Relaxed structures from a DFT study of the aqueous cleavage of the Si-N bond of Si(NH2)2F-NHSiH3 (a cluster model of silicon nitride) by water (helped by H2PO4⁻); 3 further explicit waters

They can include metastable forms and fragments. Learned potentials proposed many of the starting structures.

The reactants' complex (1 F, 18 H, 3 N, 8 O, 1 P and 2 Si atoms, charge -1, singlet), relaxed in B3LYP-D4 in a continuum of water:
33
pbc="F F F"
N 0.489 1.768 1.659
Si 1.494 1.75 0.254
N 2.88 0.827 0.641
F 1.854 3.295 -0.108
N 0.703 1.138 -1.117
Si 0.382 1.747 -2.702
O 0.294 -1.607 3.478
O -3.11 -1.339 -0.094
P -1.831 -1.076 0.645
O -1.842 0.453 1.107
O -1.889 -1.929 1.995
O -0.535 -1.364 -0.085
O -3.226 -0.557 -2.693
O -0.689 -1.851 -2.803
O 1.786 -1.792 1.245
H 0.895 1.394 2.519
H 0.031 2.654 1.877
H 3.43 1.085 1.461
H 3.505 0.572 -0.125
H 0.266 0.224 -0.919
H 1.05 0.942 -3.758
H -1.076 1.731 -2.989
H 0.88 3.14 -2.789
H 0.959 -1.691 2.741
H 0.472 -2.349 4.074
H -0.944 0.862 1.329
H -1.083 -1.825 2.587
H -2.997 0.385 -2.718
H -3.215 -0.796 -1.729
H -1.556 -1.42 -2.955
H -0.567 -1.732 -1.833
H 0.951 -1.708 0.717
H 2.241 -0.931 1.088

The products' complex (1 F, 18 H, 3 N, 8 O, 1 P and 2 Si atoms, charge -1, singlet), relaxed in B3LYP-D4 in a continuum of water:
33
pbc="F F F"
N -0.704 -0.538 -2.716
Si 1.148 -1.073 -2.512
N 2.983 -1.716 -2.511
F 1.013 -1.783 -3.992
N 0.193 -0.746 2.762
Si -0.875 -0.421 4.089
O 0.858 -2.001 -1.192
O 0.499 1.543 0.775
P -0.59 2.121 -0.322
O 0.192 2.393 -1.607
O -1.566 0.956 -0.464
O -1.204 3.376 0.274
O 1.704 0.462 -2.445
O -2.61 3.146 2.548
O -1.209 -1.548 0.437
H -0.835 0.036 -3.555
H -1.071 0.019 -1.912
H 3.472 -1.453 -1.649
H 3.53 -1.334 -3.288
H 1.016 -1.318 2.957
H -2.075 0.259 3.541
H -1.263 -1.714 4.702
H -0.31 0.447 5.16
H 0.044 -1.865 -0.628
H -1.401 -0.612 0.16
H 3.04 -2.737 -2.582
H -1.322 -1.348 -2.824
H 0.469 0.063 2.193
H 1.199 2.186 0.969
H 1.091 1.217 -2.158
H -2.589 2.207 2.787
H -0.739 -1.426 1.301
H -2.087 3.201 1.701

An intermediate (1 F, 18 H, 3 N, 8 O, 1 P and 2 Si atoms, charge -1, singlet), relaxed in B3LYP-D4 in a continuum of water:
33
pbc="F F F"
N 1.529 0.295 0.347
Si 1.118 0.091 -1.542
N -0.214 1.349 -1.306
F 0.711 0.018 -3.207
N 0.712 -1.556 -1.319
Si -0.055 -2.598 -2.468
O 0.535 -3.071 1.357
O -2.324 0.118 -0.082
P -2.01 -0.578 1.233
O -0.774 0.004 1.931
O -1.95 -2.097 1.155
O -3.307 -0.191 2.169
O 2.624 0.732 -1.851
O 0.813 3.378 0.451
O -0.675 2.561 2.56
H 1.887 1.23 0.563
H 0.701 0.136 0.967
H 0.087 2.161 -0.727
H -0.552 1.716 -2.2
H -0.395 -2.708 1.318
H -1.349 -2.065 -2.967
H 0.793 -2.893 -3.651
H -0.327 -3.882 -1.77
H 0.801 -1.971 -0.387
H 0.956 -2.587 2.082
H -1.051 0.909 -0.819
H 2.257 -0.366 0.636
H 2.831 0.833 -2.791
H -3.271 -0.618 3.04
H 0.594 4.297 0.237
H 0.284 3.163 1.264
H -0.244 2.612 3.426
H -0.736 1.58 2.35

An intermediate (1 F, 18 H, 3 N, 8 O, 1 P and 2 Si atoms, charge -1, singlet), relaxed in B3LYP-D4 in a continuum of water:
33
pbc="F F F"
N -2.391 -1.409 1.88
Si -0.624 -1.187 1.053
N -0.619 0.612 1.779
F 0.037 -1.727 2.53
N 1.193 -0.86 0.415
Si 1.748 -1.847 -0.983
O -0.663 -2.768 0.38
O 0.076 1.178 -2.043
P 0.601 2.479 -1.195
O -0.615 3.356 -0.911
O 1.215 1.908 0.093
O 1.624 3.127 -2.116
O -1.319 -0.501 -0.384
O -2.836 1.895 -0.316
O 3.912 1.781 -2.474
H -3.123 -0.88 1.395
H -2.675 -2.393 1.849
H -1.536 1.067 1.74
H 0.027 1.235 1.242
H 1.312 0.161 0.194
H 2.112 -3.189 -0.492
H 0.712 -1.886 -2.027
H 2.959 -1.171 -1.51
H -0.354 -3.463 0.976
H 3.05 2.265 -2.33
H -0.317 0.629 2.757
H -2.423 -1.13 2.866
H 1.831 -1.024 1.203
H -1.654 -1.175 -0.993
H -2.452 0.996 -0.365
H -0.475 0.577 -1.483
H 3.724 0.869 -2.207
H -2.057 2.475 -0.523

An intermediate (1 F, 18 H, 3 N, 8 O, 1 P and 2 Si atoms, charge -1, singlet), relaxed in B3LYP-D4 in a continuum of water:
33
pbc="F F F"
N -1.671 -1.759 1.187
Si -0.909 -0.996 -0.436
N -0.309 -0.015 -2.013
F -2.406 -1.255 -1.21
N -0.25 -2.547 -0.992
Si 1.284 -3.195 -0.603
O -1.734 0.633 0.127
O -0.524 2.587 1.053
P 0.407 2.396 2.287
O -0.018 3.225 3.475
O 1.87 2.562 1.884
O 0.191 0.844 2.735
O 0.472 -0.559 0.484
O 0.367 2.83 -1.449
O 2.414 1.212 -0.359
H -0.951 -2.226 1.745
H -2.378 -2.465 0.966
H -0.964 -0.153 -2.787
H -0.197 1.004 -1.889
H -0.845 -3.118 -1.589
H 2.427 -2.34 -1.032
H 1.426 -4.502 -1.305
H 1.486 -3.457 0.851
H -2.502 0.936 -0.38
H 1.902 1.769 -0.979
H 0.594 -0.373 -2.337
H -2.117 -1.065 1.793
H 2.293 1.704 0.503
H 0.06 2.87 -0.5
H 1.164 0.015 0.078
H 0.306 0.234 1.953
H -1.208 1.467 0.528
H 0.322 3.734 -1.791

An intermediate (1 F, 18 H, 3 N, 8 O, 1 P and 2 Si atoms, charge -1, singlet), relaxed in B3LYP-D4 in a continuum of water:
33
pbc="F F F"
N -1.559 -0.99 0.635
Si -0.685 -0.7 -1.112
N 0.096 -0.345 -2.896
F -2.221 -0.912 -1.868
N -0.339 -2.452 -1.261
Si 1.101 -3.237 -0.791
O -1.051 1.041 -0.983
O -0.773 2.281 1.26
P 0.664 2.178 1.954
O 0.527 2.706 3.355
O 1.706 2.833 1.078
O 0.956 0.605 2.06
O 0.845 -0.428 -0.322
O -1.509 1.721 4.849
O 2.421 1.66 -1.216
H -0.922 -1.429 1.305
H -2.356 -1.623 0.533
H -0.486 -0.757 -3.63
H 0.185 0.653 -3.109
H -1.068 -3.038 -1.663
H 2.328 -2.755 -1.491
H 0.965 -4.685 -1.129
H 1.406 -3.173 0.668
H -1.91 1.266 -1.365
H 1.992 2.14 -1.939
H 1.026 -0.761 -2.994
H -1.907 -0.133 1.075
H 2.165 2.154 -0.388
H -0.773 2.083 4.288
H 1.41 0.262 -0.738
H 0.933 0.142 1.157
H -0.857 1.817 0.354
H -2.309 1.876 4.327

An intermediate (1 F, 18 H, 3 N, 8 O, 1 P and 2 Si atoms, charge -1, singlet), relaxed in B3LYP-D4 in a continuum of water:
33
pbc="F F F"
N 0.015 -1.186 0.547
Si -1.517 -0.562 -0.075
N -1.66 -0.421 -1.825
F -2.219 -2.124 -0.078
N -2.712 0.066 1.005
Si -3.983 -0.821 1.763
O 3.973 -0.63 0.783
O 1.4 1.174 -1.679
P 1.848 -0.135 -2.319
O 0.636 -0.702 -3.188
O 2.05 -1.216 -1.149
O 3.083 -0.106 -3.155
O 2.752 1.89 0.619
O -0.702 1.193 -0.142
O 0.478 2.003 2.067
H 0.47 -0.588 1.238
H -0.065 -2.12 0.951
H -1.9 0.511 -2.163
H -2.32 -1.083 -2.233
H -2.681 1.06 1.22
H -3.489 -1.942 2.606
H -4.713 0.127 2.645
H -4.964 -1.394 0.804
H 3.382 -0.912 0.048
H 4.866 -0.65 0.408
H -0.259 -0.642 -2.685
H 1.236 -1.251 -0.501
H 2.303 1.695 -0.24
H 3.264 1.069 0.793
H 0.095 1.227 -0.769
H -0.356 1.545 0.735
H 0.314 2.92 2.334
H 1.376 2.006 1.635

An intermediate (1 F, 18 H, 3 N, 8 O, 1 P and 2 Si atoms, charge -1, singlet), relaxed in B3LYP-D4 in a continuum of water:
33
pbc="F F F"
N -0.004 -1.321 0.525
Si -1.553 -0.526 -0.148
N -1.655 -0.445 -1.877
F -2.294 -2.067 -0.115
N -2.619 0.085 1.051
Si -3.872 -0.782 1.873
O 3.724 -0.58 0.862
O 1.356 1.217 -1.706
P 1.93 -0.093 -2.304
O 0.769 -0.676 -3.283
O 2.117 -1.137 -1.191
O 3.142 0.125 -3.169
O 2.75 2.006 0.547
O -0.619 1.071 -0.186
O 0.492 1.953 2.008
H 0.317 -0.849 1.379
H -0.149 -2.306 0.768
H -1.76 0.482 -2.29
H -2.311 -1.089 -2.315
H -2.532 1.069 1.302
H -3.357 -1.944 2.641
H -4.494 0.169 2.831
H -4.936 -1.28 0.964
H 3.173 -0.826 0.065
H 4.644 -0.708 0.585
H -0.109 -0.707 -2.809
H 0.816 -1.277 -0.149
H 2.29 1.804 -0.306
H 3.205 1.157 0.755
H 0.203 1.139 -0.854
H -0.29 1.442 0.693
H 0.244 2.848 2.286
H 1.383 2.044 1.568

An intermediate (1 F, 18 H, 3 N, 8 O, 1 P and 2 Si atoms, charge -1, singlet), relaxed in B3LYP-D4 in a continuum of water:
33
pbc="F F F"
N -1.047 1.89 1.111
Si 0.071 1.891 -0.249
N 1.453 1.191 0.941
F -1.154 2.496 -1.304
N 0.233 0.47 -1.273
Si -0.257 0.456 -2.948
O -4.296 -3.303 1.98
O -1.218 -1.681 -0.197
P -1.006 -1.724 1.397
O -1.897 -0.525 1.956
O 0.452 -1.451 1.691
O -1.594 -3.009 1.897
O 2.304 -2.112 -0.17
O 1.074 3.209 -0.512
O 3.749 0.163 -0.699
H -0.657 2.177 2.01
H -1.9 2.426 0.953
H 2.339 1.018 0.441
H 1.665 1.828 1.714
H -0.751 -0.899 -0.609
H 0.363 -0.752 -3.554
H -1.728 0.339 -3.087
H 0.201 1.639 -3.719
H -4.65 -2.421 2.164
H 0.707 3.864 -1.123
H 1.073 -0.09 -1.118
H 1.163 0.285 1.35
H -3.314 -3.172 1.948
H 1.819 -2.463 -0.931
H 3.535 0.443 -1.601
H 1.603 -1.892 0.501
H 3.257 -0.686 -0.575
H -1.592 0.393 1.618
